Relaxed crystal structures

TiNi3 (I4/mmm), relaxed in r2SCAN:
{"group": "I4/mmm", "cell": {"a": 3.558, "c": 7.24}, "sites": [["Ti", "2a", 0, 0, 0], ["Ni", "2b", 0, 0, 0.5], ["Ni", "4d", 0, 0.5, 0.25]]}

Ni2TiGe (Fm-3m), relaxed in r2SCAN:
{"group": "Fm-3m", "cell": {"a": 5.828}, "sites": [["Ni", "8c", 0.25, 0.25, 0.25], ["Ti", "4a", 0, 0, 0], ["Ge", "4b", 0.5, 0.5, 0.5]]}

Ni2VSi (I4/mmm), relaxed in r2SCAN:
{"group": "I4/mmm", "cell": {"a": 3.863, "c": 6.099}, "sites": [["V", "2a", 0, 0, 0], ["Si", "2b", 0, 0, 0.5], ["Ni", "4d", 0, 0.5, 0.25]]}

LiNi2Al (I4/mmm), relaxed in r2SCAN:
{"group": "I4/mmm", "cell": {"a": 4.006, "c": 5.547}, "sites": [["Al", "2a", 0, 0, 0], ["Li", "2b", 0, 0, 0.5], ["Ni", "4d", 0, 0.5, 0.25]]}
